Relaxed structures from a DFT study of an adatom of Pd on free-standing monolayer h-BN

They can include metastable forms and reference structures, such as a clean host or a free molecule. Learned potentials proposed many of the starting structures, and made any amorphous part.

A slab (B81N81Pd, charge +1, net moment 3 μB), relaxed in r2SCAN+rVV10:
163
Lattice="22.4948 0 0 -11.2474 19.4811 0 0 0 16" pbc="T T F"
B -0.006 0.024 6.945
B 17.493 0.007 6.95
B 19.983 0.015 6.939
N 0.003 1.451 6.945
N 19.997 1.45 6.942
B -1.251 2.176 6.947
B 18.744 2.175 6.949
N -6.243 12.27 6.95
B -7.491 12.987 6.947
B -4.993 12.99 6.947
N -7.492 14.433 6.931
N -4.994 14.435 6.94
B -8.737 15.147 6.927
B -6.24 15.155 6.932
B -3.742 15.157 6.949
N -8.735 16.596 6.896
N -6.241 16.6 6.934
N 8.75 16.6 6.946
B -9.971 17.308 6.928
B -7.481 17.321 6.93
B 7.495 17.323 6.949
B 9.982 17.321 6.945
N 7.5 18.766 6.943
N 9.997 18.768 6.928
B 2.524 0.016 6.987
B 5.012 0.008 6.976
B 7.508 0.007 6.975
B 10.004 0.005 6.975
B 12.501 0.006 6.97
B 14.998 0.007 6.961
N 2.506 1.448 6.992
N 5.005 1.448 6.992
N 7.504 1.449 6.987
N 10.003 1.449 6.982
N 12.502 1.449 6.973
N 15 1.449 6.962
N 17.499 1.449 6.951
B 1.257 2.176 6.974
B 3.761 2.174 6.994
B 6.258 2.171 6.994
B 8.755 2.171 6.989
B 11.253 2.171 6.981
B 13.75 2.17 6.97
B 16.246 2.173 6.958
N -1.246 3.613 6.957
N 1.255 3.611 6.98
N 3.755 3.613 6.997
N 6.255 3.613 7
N 8.754 3.613 6.995
N 11.252 3.613 6.985
N 13.751 3.613 6.973
N 16.25 3.614 6.961
N 18.749 3.614 6.954
B -2.498 4.338 6.958
B 0.005 4.337 6.97
B 2.507 4.336 6.991
B 5.006 4.336 7
B 7.506 4.335 7
B 10.003 4.334 6.992
B 12.501 4.335 6.981
B 15 4.336 6.968
B 17.498 4.336 6.959
N -2.495 5.777 6.963
N 0.005 5.776 6.974
N 2.505 5.776 6.992
N 5.005 5.777 7.002
N 7.504 5.777 7.002
N 10.003 5.777 6.995
N 12.502 5.777 6.983
N 15.001 5.777 6.971
N 17.5 5.778 6.962
B -3.745 6.5 6.963
B -1.245 6.499 6.969
B 1.255 6.5 6.984
B 3.756 6.5 6.997
B 6.255 6.498 7.003
B 8.753 6.499 7
B 11.253 6.498 6.99
B 13.751 6.498 6.977
B 16.249 6.5 6.967
N -3.744 7.942 6.964
N -1.245 7.941 6.97
N 1.255 7.941 6.984
N 3.755 7.941 6.996
N 6.254 7.942 7.002
N 8.753 7.941 7
N 11.252 7.941 6.991
N 13.752 7.941 6.977
N 16.251 7.942 6.966
B -4.994 8.662 6.963
B -2.495 8.664 6.966
B 0.006 8.664 6.976
B 2.505 8.663 6.989
B 5.004 8.663 6.998
B 7.504 8.662 7.001
B 10.003 8.661 6.996
B 12.502 8.661 6.984
B 15.002 8.662 6.97
N -4.994 10.106 6.96
N -2.494 10.106 6.964
N 0.005 10.106 6.974
N 2.505 10.106 6.986
N 5.004 10.106 6.995
N 7.504 10.106 6.999
N 10.003 10.105 6.996
N 12.502 10.105 6.981
N 15.002 10.105 6.965
B -6.243 10.826 6.958
B -3.743 10.827 6.959
B -1.244 10.827 6.967
B 1.254 10.828 6.978
B 3.755 10.828 6.989
B 6.254 10.826 6.996
B 8.752 10.825 6.997
B 11.253 10.823 6.989
B 13.752 10.823 6.97
N -3.744 12.271 6.953
N -1.245 12.271 6.964
N 1.255 12.271 6.975
N 3.755 12.271 6.984
N 6.255 12.271 6.99
N 8.753 12.27 6.993
N 11.253 12.27 6.986
N 13.752 12.269 6.961
B -2.494 12.992 6.957
B 0.006 12.993 6.968
B 2.504 12.992 6.977
B 5.003 12.992 6.984
B 7.503 12.989 6.989
B 10.002 12.984 6.99
B 12.503 12.984 6.97
N -2.494 14.436 6.955
N 0.005 14.436 6.966
N 2.505 14.436 6.972
N 5.005 14.436 6.975
N 7.505 14.436 6.979
N 10.003 14.434 6.988
N 12.503 14.434 6.961
B 11.253 15.135 6.983
B -1.244 15.157 6.961
B 1.254 15.158 6.968
B 3.754 15.157 6.971
B 6.251 15.156 6.971
B 8.749 15.152 6.974
N -3.743 16.6 6.954
N -1.244 16.6 6.964
N 1.255 16.6 6.967
N 3.754 16.601 6.965
N 6.253 16.601 6.959
N 11.252 16.601 6.979
B -4.988 17.322 6.952
B -2.492 17.323 6.963
B 0.006 17.322 6.967
B 2.503 17.322 6.966
B 4.999 17.323 6.96
N -9.994 18.763 6.983
N -7.491 18.765 6.966
N -4.992 18.765 6.966
N -2.494 18.765 6.971
N 0.005 18.765 6.971
N 2.504 18.765 6.965
N 5.002 18.766 6.955
Pd 11.614 17.87 9.104

A slab (B81N81Pd, charge +1, net moment 1 μB), relaxed in HSE06:
163
Lattice="22.4557 0 0 -11.2278 19.4472 0 0 0 16" pbc="T T F"
B 7.493 0.003 6.84
B 9.984 0.002 6.817
B 12.475 0.001 6.811
B 14.967 0.002 6.819
B 17.457 0.003 6.844
N 7.487 1.442 6.839
N 9.981 1.441 6.817
N 12.475 1.441 6.81
N 14.969 1.441 6.818
N 17.463 1.442 6.84
B 8.738 2.164 6.824
B 11.229 2.162 6.811
B 13.721 2.163 6.812
B 16.212 2.164 6.824
N 6.24 3.602 6.839
N 8.734 3.602 6.82
N 11.228 3.602 6.81
N 13.722 3.602 6.809
N 16.216 3.602 6.819
N 18.711 3.602 6.837
B 4.997 4.327 6.841
B 7.49 4.325 6.824
B 9.983 4.323 6.812
B 12.475 4.322 6.807
B 14.967 4.323 6.811
B 17.46 4.325 6.822
B 19.954 4.327 6.838
N -2.497 5.762 6.823
N -0.001 5.761 6.831
N 2.496 5.761 6.833
N 4.991 5.762 6.827
N 7.486 5.762 6.817
N 9.981 5.762 6.81
N 12.475 5.762 6.807
N 14.97 5.762 6.808
N 17.464 5.762 6.814
B -1.25 6.485 6.82
B 1.247 6.485 6.824
B 3.745 6.485 6.823
B 6.241 6.484 6.817
B 8.735 6.483 6.812
B 11.228 6.482 6.808
B 13.722 6.482 6.806
B 16.215 6.483 6.808
B 18.71 6.484 6.813
N -3.744 7.923 6.807
N -1.248 7.922 6.809
N 1.247 7.921 6.811
N 3.743 7.922 6.812
N 6.238 7.923 6.811
N 8.733 7.922 6.811
N 11.228 7.922 6.81
N 13.723 7.922 6.808
N 16.217 7.922 6.807
B -4.992 8.642 6.806
B -2.496 8.644 6.805
B -0.001 8.644 6.806
B 2.496 8.644 6.808
B 4.991 8.644 6.809
B 7.486 8.642 6.811
B 9.981 8.641 6.812
B 12.475 8.64 6.812
B 14.97 8.641 6.809
N -4.991 10.083 6.807
N -2.496 10.083 6.802
N 0 10.083 6.8
N 2.495 10.083 6.802
N 4.991 10.083 6.807
N 7.486 10.083 6.813
N 9.98 10.082 6.819
N 12.475 10.082 6.82
N 14.97 10.082 6.815
B -3.743 10.803 6.805
B -1.248 10.804 6.8
B 1.247 10.804 6.799
B 3.743 10.804 6.803
B 6.238 10.802 6.811
B 8.732 10.8 6.82
B 11.228 10.798 6.826
B 13.723 10.798 6.823
B 16.218 10.8 6.814
N -6.238 12.243 6.824
N -3.744 12.244 6.81
N -1.248 12.245 6.8
N 1.247 12.244 6.799
N 3.743 12.245 6.804
N 6.239 12.244 6.816
N 8.733 12.243 6.831
N 11.228 12.242 6.841
N 13.723 12.242 6.838
B -4.989 12.961 6.821
B -2.495 12.964 6.806
B 0 12.965 6.8
B 2.495 12.965 6.802
B 4.99 12.964 6.812
B 7.484 12.961 6.828
B 9.979 12.956 6.845
B 14.972 12.956 6.839
N -4.992 14.406 6.832
N -2.496 14.406 6.812
N -0.001 14.406 6.802
N 2.495 14.406 6.804
N 4.991 14.406 6.818
N 7.487 14.405 6.84
B -3.741 15.124 6.825
B -1.247 15.126 6.808
B 1.247 15.126 6.804
B 3.741 15.126 6.812
B 6.235 15.124 6.831
N -3.744 16.567 6.833
N -1.248 16.567 6.812
N 1.247 16.567 6.807
N 3.743 16.567 6.816
N 6.239 16.567 6.839
B -2.492 17.287 6.823
B 0.001 17.287 6.809
B 2.494 17.287 6.811
B 4.986 17.287 6.828
N -2.494 18.728 6.826
N 0 18.728 6.811
N 2.495 18.728 6.813
N 4.989 18.728 6.83
B 5.007 0.006 6.885
B 19.943 0.006 6.889
N -0.003 1.444 6.925
N 2.498 1.443 6.929
N 4.993 1.442 6.879
N 19.958 1.442 6.88
B 1.248 2.173 6.905
B 3.756 2.172 6.886
B 6.247 2.166 6.85
B 18.703 2.167 6.85
B 21.194 2.172 6.884
N -1.25 3.603 6.858
N 1.248 3.6 6.871
N 3.745 3.603 6.861
B -0.004 4.327 6.852
B 2.499 4.327 6.853
B 12.475 12.953 6.851
N -7.485 14.403 6.859
N 9.98 14.402 6.867
N 12.475 14.402 6.88
B -6.235 15.119 6.852
B 8.729 15.119 6.861
B 11.225 15.107 6.889
B 13.726 15.108 6.884
N -8.732 16.562 6.925
N -6.239 16.567 6.87
N 8.734 16.567 6.879
N 11.227 16.562 6.933
B -7.474 17.28 6.904
B -4.983 17.287 6.853
B 7.478 17.287 6.86
B 9.969 17.28 6.911
N -7.482 18.728 6.928
N -4.988 18.728 6.86
N 7.483 18.728 6.866
N 9.976 18.728 6.933
B 2.528 0.019 6.959
B 22.423 0.02 6.957
B 12.476 17.248 6.957
N -9.981 18.727 7.087
Pd -10.038 18.687 9.201

A slab (B81N81Pd, charge +1, net moment 1 μB), relaxed in HSE06:
163
Lattice="22.4557 0 0 -11.2278 19.4472 0 0 0 16" pbc="T T F"
B 7.492 0.002 6.91
B 9.983 0.001 6.879
B 12.475 0.001 6.871
B 14.966 0.001 6.883
B 17.456 0.002 6.913
N 4.995 1.442 6.934
N 7.488 1.442 6.89
N 9.982 1.441 6.871
N 12.476 1.441 6.874
N 14.97 1.441 6.898
N 17.464 1.442 6.945
B 3.763 2.172 6.95
B 6.249 2.166 6.899
B 8.738 2.164 6.873
B 11.229 2.163 6.87
B 13.721 2.163 6.889
B 16.212 2.164 6.929
N 3.747 3.604 6.934
N 6.241 3.603 6.884
N 8.735 3.602 6.865
N 11.229 3.602 6.872
N 13.723 3.602 6.899
N 16.217 3.602 6.948
B 5 4.329 6.899
B 7.492 4.325 6.869
B 9.983 4.324 6.867
B 12.475 4.323 6.887
B 14.967 4.324 6.926
N 2.497 5.762 6.948
N 4.993 5.764 6.891
N 7.487 5.763 6.866
N 9.982 5.763 6.87
N 12.476 5.763 6.895
N 14.97 5.762 6.935
B 3.748 6.487 6.91
B 6.243 6.486 6.874
B 8.736 6.484 6.867
B 11.229 6.483 6.885
B 13.722 6.483 6.919
N 1.248 7.921 6.946
N 3.743 7.923 6.899
N 6.239 7.923 6.872
N 8.734 7.923 6.872
N 11.229 7.923 6.895
N 13.723 7.923 6.929
B 2.496 8.644 6.914
B 4.993 8.645 6.88
B 7.488 8.644 6.871
B 9.982 8.642 6.887
B 12.475 8.642 6.919
N 0 10.082 6.936
N 2.495 10.082 6.899
N 4.991 10.083 6.875
N 7.486 10.084 6.875
N 9.981 10.083 6.899
N 12.476 10.083 6.935
B -1.248 10.804 6.943
B 1.247 10.804 6.91
B 3.743 10.804 6.881
B 6.238 10.803 6.872
B 8.733 10.801 6.889
B 11.228 10.8 6.926
N -1.249 12.244 6.93
N 1.247 12.244 6.896
N 3.743 12.244 6.872
N 6.238 12.244 6.871
N 8.733 12.244 6.898
N 11.228 12.243 6.948
B -2.495 12.964 6.942
B -0.001 12.964 6.906
B 2.494 12.964 6.878
B 4.99 12.963 6.867
B 7.484 12.961 6.883
B 9.98 12.958 6.929
N -2.497 14.406 6.935
N -0.001 14.405 6.896
N 2.495 14.405 6.869
N 4.991 14.405 6.862
N 7.486 14.404 6.886
N 9.981 14.404 6.945
B -1.248 15.125 6.909
B 1.247 15.125 6.877
B 3.741 15.125 6.862
B 6.235 15.123 6.87
B 8.73 15.117 6.913
N -3.745 16.567 6.946
N -1.249 16.567 6.898
N 1.247 16.566 6.871
N 3.743 16.566 6.862
N 6.238 16.566 6.87
N 8.732 16.563 6.913
B -2.493 17.287 6.913
B 0 17.287 6.88
B 2.493 17.287 6.866
B 4.986 17.286 6.869
B 7.479 17.283 6.891
N -4.989 18.728 6.948
N -2.495 18.728 6.898
N 0 18.727 6.873
N 2.495 18.728 6.87
N 4.989 18.728 6.885
N 7.483 18.728 6.913
N 9.97 18.721 6.938
B 5.004 0.004 6.967
B 19.943 -0.001 6.955
N 2.504 1.446 7.008
N 19.96 1.44 7.037
B 18.7 2.166 7
N 1.25 3.602 7.034
N 18.711 3.601 7.021
B 2.505 4.331 6.967
B 17.458 4.325 6.984
B 19.951 4.328 7.047
N -2.496 5.761 7.023
N 0 5.759 7.017
N 17.464 5.762 6.984
B -1.251 6.486 7.01
B 1.249 6.486 6.97
B 16.215 6.484 6.96
B 18.708 6.485 6.997
N -3.743 7.922 6.984
N -1.248 7.921 6.983
N 16.217 7.923 6.962
B -4.992 8.644 6.972
B -2.497 8.644 6.977
B -0.001 8.644 6.956
B 14.969 8.642 6.95
N -4.991 10.083 6.971
N -2.496 10.083 6.962
N 14.97 10.083 6.962
B -6.238 10.802 6.972
B -3.744 10.803 6.965
B 13.723 10.8 6.96
N -6.239 12.244 6.984
N -3.744 12.244 6.962
N 13.722 12.243 6.984
B -4.99 12.963 6.977
B 12.475 12.957 6.984
B 14.971 12.959 6.997
N -7.486 14.404 7.023
N -4.992 14.406 6.983
N 12.475 14.404 7.021
B -6.236 15.121 7.01
B -3.742 15.124 6.955
B 11.226 15.112 6.999
B 13.724 15.113 7.046
N -6.24 16.568 7.017
N 11.227 16.565 7.036
B -4.986 17.286 6.97
B 9.971 17.272 6.954
N -7.483 18.729 7.034
B 11.195 19.428 7.043
B 2.524 0.009 7.065
B 1.27 2.182 7.065
B 21.181 2.175 7.116
N -1.249 3.6 7.095
B -0.002 4.33 7.053
N -8.734 16.565 7.095
B -7.479 17.28 7.053
B 12.475 17.256 7.116
N 0.004 1.435 7.193
N -9.983 18.733 7.192
Pd 0.756 0.434 9.138

A slab (B81N81Pd), relaxed in HSE06:
163
Lattice="22.4557 0 0 -11.2278 19.4472 0 0 0 16" pbc="T T F"
B 7.487 0 0.031
B 9.981 0 0.027
B 12.475 0 0.029
B 14.97 0 0.029
B 17.463 0 0.033
N 7.486 1.441 0.033
N 9.981 1.441 0.03
N 12.475 1.441 0.031
N 14.97 1.441 0.032
N 17.464 1.441 0.036
B 6.238 2.161 0.038
B 8.733 2.161 0.031
B 11.228 2.161 0.031
B 13.723 2.161 0.033
B 16.217 2.161 0.034
B 18.712 2.161 0.041
N -1.249 3.604 0.036
N 1.247 3.605 0.036
N 3.744 3.604 0.034
N 6.238 3.602 0.032
N 8.733 3.602 0.031
N 11.228 3.601 0.033
N 13.723 3.601 0.035
N 16.217 3.602 0.035
N 18.712 3.602 0.036
B -2.496 4.323 0.032
B -0.001 4.324 0.031
B 2.496 4.324 0.03
B 4.991 4.323 0.029
B 7.486 4.322 0.029
B 9.98 4.322 0.032
B 12.475 4.322 0.034
B 14.97 4.322 0.034
B 17.465 4.322 0.033
N -2.496 5.764 0.027
N 0 5.764 0.024
N 2.495 5.764 0.022
N 4.991 5.764 0.023
N 7.486 5.763 0.027
N 9.98 5.762 0.032
N 12.475 5.762 0.035
N 14.97 5.762 0.034
N 17.465 5.763 0.031
B -3.743 6.483 0.028
B -1.248 6.484 0.024
B 1.247 6.484 0.022
B 3.743 6.484 0.021
B 6.238 6.483 0.024
B 8.733 6.482 0.028
B 11.228 6.482 0.033
B 13.723 6.482 0.034
B 16.218 6.482 0.032
N -3.743 7.923 0.026
N -1.248 7.924 0.023
N 1.247 7.924 0.02
N 3.743 7.924 0.02
N 6.238 7.923 0.023
N 8.733 7.923 0.027
N 11.228 7.923 0.031
N 13.723 7.923 0.033
N 16.218 7.923 0.03
B -4.99 8.643 0.027
B -2.495 8.644 0.024
B 0 8.644 0.021
B 2.495 8.644 0.02
B 4.99 8.644 0.021
B 7.485 8.643 0.024
B 9.98 8.643 0.028
B 12.475 8.643 0.032
B 14.97 8.643 0.031
N -4.99 10.083 0.026
N -2.495 10.084 0.023
N 0 10.084 0.022
N 2.495 10.084 0.021
N 4.99 10.084 0.021
N 7.485 10.083 0.023
N 9.98 10.083 0.027
N 12.475 10.083 0.031
N 14.971 10.083 0.029
B -6.237 10.803 0.026
B -3.742 10.804 0.024
B -1.247 10.804 0.023
B 1.247 10.804 0.022
B 3.742 10.804 0.021
B 6.237 10.804 0.021
B 8.732 10.803 0.024
B 11.228 10.803 0.03
B 13.723 10.803 0.03
N -6.237 12.243 0.025
N -3.742 12.244 0.023
N -1.247 12.244 0.023
N 1.247 12.245 0.023
N 3.742 12.244 0.021
N 6.237 12.244 0.021
N 8.732 12.243 0.024
N 11.227 12.243 0.032
N 13.723 12.243 0.032
B -7.484 12.963 0.03
B -4.989 12.964 0.024
B -2.495 12.964 0.022
B 0 12.965 0.023
B 2.495 12.965 0.022
B 4.99 12.964 0.021
B 7.484 12.964 0.022
B 9.979 12.963 0.029
B 12.475 12.964 0.038
N -7.483 14.403 0.035
N -4.989 14.404 0.024
N -2.494 14.405 0.022
N 0 14.405 0.023
N 2.495 14.405 0.023
N 4.989 14.405 0.022
N 7.484 14.404 0.024
N 9.978 14.403 0.035
B -6.236 15.124 0.031
B -3.742 15.125 0.023
B -1.247 15.125 0.023
B 1.247 15.125 0.024
B 3.742 15.125 0.023
B 6.236 15.125 0.023
B 8.731 15.124 0.031
N -6.235 16.564 0.036
N -3.741 16.565 0.024
N -1.247 16.566 0.024
N 1.247 16.566 0.025
N 3.742 16.566 0.024
N 6.236 16.565 0.026
N 8.73 16.564 0.038
B -4.988 17.286 0.031
B -2.494 17.286 0.024
B 0 17.286 0.025
B 2.495 17.286 0.025
B 4.989 17.286 0.026
B 7.483 17.286 0.033
N -4.987 18.726 0.035
N -2.494 18.727 0.026
N 0 18.727 0.027
N 2.495 18.727 0.028
N 4.989 18.727 0.029
N 7.482 18.726 0.038
B 2.508 0.007 0.139
B 4.994 0 0.053
B 19.957 0 0.056
B 22.443 0.007 0.139
N -0.002 1.448 0.077
N 2.497 1.448 0.076
N 4.992 1.441 0.051
N 19.959 1.441 0.054
B -1.249 2.164 0.055
B 1.247 2.165 0.063
B 3.744 2.164 0.052
N 12.475 14.404 0.051
B -8.731 15.122 0.053
B 11.226 15.122 0.053
N -8.727 16.561 0.076
N 11.222 16.561 0.077
B -7.481 17.284 0.063
B 9.976 17.284 0.064
B 12.475 17.271 0.138
N -9.98 18.727 0.117
N -7.478 18.725 0.077
N 9.973 18.725 0.078
Pd -9.981 18.733 2.274

A slab (B81N81Pd, charge +2), relaxed in HSE06:
163
Lattice="22.4557 0 0 -11.2278 19.4472 0 0 0 16" pbc="T T F"
B 9.981 0.009 6.807
B 12.473 0.007 6.79
B 14.964 0.009 6.8
B 17.457 0.01 6.841
N 7.484 1.448 6.842
N 9.978 1.448 6.802
N 12.473 1.448 6.786
N 14.967 1.448 6.796
N 17.461 1.448 6.833
B 8.734 2.168 6.815
B 11.225 2.169 6.789
B 13.72 2.169 6.786
B 16.211 2.168 6.807
N 6.237 3.609 6.84
N 8.731 3.609 6.805
N 11.225 3.609 6.785
N 13.72 3.609 6.782
N 16.214 3.609 6.799
N 18.709 3.609 6.833
B -2.503 4.332 6.841
B 4.993 4.332 6.845
B 7.485 4.332 6.814
B 9.981 4.33 6.79
B 12.473 4.327 6.781
B 14.965 4.33 6.787
B 17.46 4.332 6.808
N -2.499 5.77 6.819
N -0.003 5.768 6.835
N 2.493 5.768 6.835
N 4.989 5.77 6.821
N 7.483 5.769 6.802
N 9.978 5.769 6.787
N 12.473 5.769 6.782
N 14.967 5.769 6.785
N 17.462 5.769 6.799
B -3.749 6.492 6.803
B -1.252 6.492 6.818
B 1.245 6.49 6.824
B 3.741 6.492 6.818
B 6.239 6.492 6.805
B 8.732 6.489 6.792
B 11.224 6.49 6.785
B 13.721 6.49 6.785
B 16.214 6.489 6.791
N -3.746 7.93 6.797
N -1.251 7.929 6.802
N 1.245 7.928 6.804
N 3.74 7.929 6.802
N 6.235 7.93 6.796
N 8.73 7.93 6.793
N 11.225 7.929 6.792
N 13.72 7.929 6.792
N 16.215 7.93 6.794
B -2.499 8.649 6.798
B 4.988 8.649 6.795
B 9.979 8.649 6.797
B 12.473 8.647 6.799
B 14.966 8.649 6.798
B -4.993 8.65 6.797
B -0.005 8.651 6.798
B 2.494 8.651 6.797
B 7.482 8.65 6.795
N -4.993 10.09 6.805
N -2.498 10.091 6.797
N -0.003 10.09 6.792
N 2.492 10.09 6.79
N 4.988 10.091 6.793
N 7.483 10.09 6.8
N 9.978 10.09 6.81
N 12.473 10.089 6.817
N 14.968 10.09 6.814
B -6.24 10.807 6.818
B -3.747 10.811 6.805
B -1.25 10.811 6.795
B 1.245 10.809 6.789
B 3.739 10.811 6.79
B 6.236 10.811 6.799
B 8.73 10.807 6.812
B 11.223 10.807 6.825
B 13.722 10.807 6.827
N -6.24 12.25 6.839
N -3.746 12.251 6.816
N -1.251 12.252 6.797
N 1.245 12.252 6.788
N 3.741 12.252 6.791
N 6.236 12.251 6.807
N 8.73 12.25 6.831
B -4.991 12.969 6.836
B -2.498 12.97 6.81
B -0.004 12.973 6.793
B 2.494 12.973 6.789
B 4.988 12.97 6.801
B 7.481 12.969 6.826
N -2.499 14.413 6.818
N -0.003 14.413 6.796
N 2.493 14.413 6.792
N 4.989 14.413 6.808
N 7.484 14.412 6.843
B -3.745 15.132 6.84
B -1.249 15.134 6.807
B 1.245 15.132 6.793
B 3.738 15.134 6.8
B 6.235 15.132 6.829
N -3.746 16.574 6.85
N -1.251 16.574 6.81
N 1.245 16.573 6.793
N 3.74 16.574 6.802
N 6.236 16.574 6.838
B -2.495 17.293 6.829
B -0.003 17.295 6.799
B 2.493 17.295 6.795
B 4.984 17.293 6.818
N -2.497 18.735 6.828
N -0.002 18.734 6.797
N 2.492 18.734 6.793
N 4.986 18.735 6.818
B 5.002 0.011 6.923
B 7.488 0.01 6.851
B 19.943 0.011 6.915
N 4.99 1.449 6.905
N 19.956 1.449 6.898
B 1.245 2.179 6.947
B 3.75 2.179 6.918
B 6.244 2.173 6.86
B 18.701 2.173 6.852
B 21.195 2.179 6.913
N -1.253 3.61 6.875
N 1.245 3.607 6.894
N 3.742 3.61 6.878
B -0.008 4.334 6.867
B 2.497 4.334 6.868
N 11.225 12.25 6.853
N 13.72 12.25 6.856
B -7.487 12.965 6.863
B 9.977 12.965 6.857
B 12.473 12.961 6.873
N -7.488 14.409 6.897
N -4.994 14.412 6.854
N 9.977 14.409 6.89
N 12.473 14.41 6.917
B -6.238 15.125 6.887
B 8.728 15.125 6.877
B 11.221 15.118 6.928
B 13.725 15.118 6.932
N -6.242 16.574 6.911
N 8.731 16.574 6.901
B -4.985 17.295 6.882
B 7.475 17.295 6.871
N -4.99 18.735 6.888
N 7.48 18.735 6.877
B 2.524 0.026 7.025
B 22.421 0.026 7.021
N -0.006 1.452 6.973
N 2.495 1.452 6.976
N -8.733 16.568 6.988
N 11.223 16.568 6.984
B -7.478 17.288 6.96
B 9.968 17.288 6.953
B 12.472 17.257 7.029
N -7.483 18.735 6.983
N 9.972 18.735 6.976
N -9.983 18.734 7.131
Pd -9.989 18.733 9.219

A slab (B81N81Pd, charge -1, net moment 1 μB), relaxed in r2SCAN+rVV10:
163
Lattice="22.4948 0 0 -11.2474 19.4811 0 0 0 16" pbc="T T F"
N 0 1.443 6.912
B 2.5 0 7.11
B 4.998 -0.001 7.104
B 7.498 -0.001 7.103
B 9.998 -0.001 7.101
B 12.498 -0.001 7.1
B 14.997 -0.001 7.101
B 17.497 -0.001 7.103
B 19.996 0 7.112
N 2.511 1.438 7.113
N 5.004 1.441 7.109
N 7.501 1.442 7.105
N 9.999 1.442 7.102
N 12.497 1.442 7.102
N 14.995 1.442 7.104
N 17.491 1.441 7.109
N 19.985 1.438 7.117
B 3.742 2.159 7.12
B 6.245 2.162 7.111
B 8.747 2.163 7.106
B 11.248 2.163 7.103
B 13.748 2.163 7.105
B 16.25 2.162 7.111
B 18.752 2.159 7.122
N -1.251 3.619 7.114
N 1.251 3.62 7.112
N 3.75 3.608 7.125
N 6.249 3.607 7.114
N 8.748 3.607 7.107
N 11.248 3.607 7.105
N 13.747 3.607 7.107
N 16.246 3.607 7.115
N 18.745 3.608 7.125
B -2.491 4.326 7.121
B 0 4.329 7.109
B 2.491 4.326 7.12
B 4.992 4.325 7.12
B 7.494 4.327 7.111
B 9.997 4.328 7.106
B 12.498 4.328 7.106
B 15 4.327 7.111
B 17.503 4.325 7.12
N -2.5 5.777 7.11
N 0 5.78 7.095
N 2.5 5.777 7.109
N 4.999 5.773 7.114
N 7.498 5.772 7.11
N 9.998 5.772 7.106
N 12.497 5.772 7.107
N 14.997 5.772 7.11
N 17.496 5.773 7.114
B -3.745 6.492 7.111
B -1.248 6.493 7.103
B 1.249 6.493 7.103
B 3.745 6.492 7.111
B 6.245 6.491 7.111
B 8.746 6.492 7.108
B 11.247 6.493 7.107
B 13.749 6.493 7.108
B 16.25 6.491 7.112
N -3.749 7.939 7.105
N -1.25 7.942 7.1
N 1.25 7.942 7.1
N 3.749 7.939 7.105
N 6.248 7.937 7.107
N 8.748 7.937 7.107
N 11.248 7.937 7.106
N 13.747 7.937 7.107
N 16.247 7.937 7.107
B -4.997 8.658 7.106
B -2.498 8.658 7.103
B 0 8.659 7.099
B 2.498 8.658 7.102
B 4.997 8.658 7.106
B 7.497 8.658 7.107
B 9.997 8.658 7.107
B 12.498 8.659 7.107
B 14.998 8.658 7.107
N -4.998 10.102 7.103
N -2.499 10.104 7.1
N 0 10.104 7.098
N 2.499 10.104 7.1
N 4.999 10.102 7.103
N 7.498 10.101 7.105
N 9.998 10.101 7.107
N 12.497 10.101 7.107
N 14.997 10.101 7.105
B -6.247 10.823 7.105
B -3.748 10.823 7.102
B -1.249 10.823 7.099
B 1.25 10.823 7.098
B 3.749 10.823 7.101
B 6.248 10.823 7.104
B 8.748 10.824 7.107
B 11.248 10.825 7.109
B 13.747 10.824 7.107
N -6.247 12.266 7.103
N -3.748 12.266 7.1
N -1.249 12.267 7.097
N 1.25 12.267 7.097
N 3.749 12.266 7.099
N 6.248 12.266 7.103
N 8.748 12.266 7.108
N 11.248 12.266 7.111
N 13.748 12.266 7.108
B -7.498 12.989 7.107
B -4.998 12.988 7.102
B -2.499 12.988 7.099
B 0 12.988 7.097
B 2.499 12.988 7.098
B 4.998 12.988 7.101
B 7.498 12.989 7.106
B 9.998 12.992 7.113
B 12.497 12.992 7.113
N -7.496 14.429 7.106
N -4.997 14.429 7.101
N -2.498 14.43 7.097
N 0 14.43 7.096
N 2.498 14.43 7.097
N 4.997 14.429 7.1
N 7.496 14.429 7.105
N 9.997 14.43 7.116
N 12.498 14.43 7.116
B -8.747 15.156 7.113
B -6.248 15.153 7.103
B -3.748 15.152 7.099
B -1.249 15.152 7.097
B 1.25 15.152 7.097
B 3.749 15.152 7.098
B 6.248 15.153 7.102
B 8.748 15.156 7.112
B 11.248 15.16 7.122
N -8.744 16.592 7.111
N -6.244 16.592 7.1
N -3.746 16.593 7.098
N -1.248 16.594 7.097
N 1.249 16.594 7.097
N 3.747 16.593 7.097
N 6.245 16.592 7.099
N 8.744 16.592 7.111
N 11.247 16.594 7.127
B -9.996 17.325 7.123
B -7.498 17.318 7.105
B -4.998 17.316 7.1
B -2.499 17.316 7.099
B 0 17.316 7.098
B 2.5 17.316 7.098
B 4.999 17.316 7.099
B 7.498 17.318 7.104
B 9.996 17.325 7.123
N -9.988 18.753 7.115
N -7.491 18.755 7.097
N -4.994 18.757 7.1
N -2.497 18.758 7.1
N 0 18.759 7.099
N 2.498 18.758 7.099
N 4.995 18.757 7.099
N 7.492 18.756 7.097
N 9.988 18.753 7.117
B 0 0.01 7.18
B -1.241 2.16 7.18
B 1.241 2.159 7.182
Pd 0.005 1.453 9.088
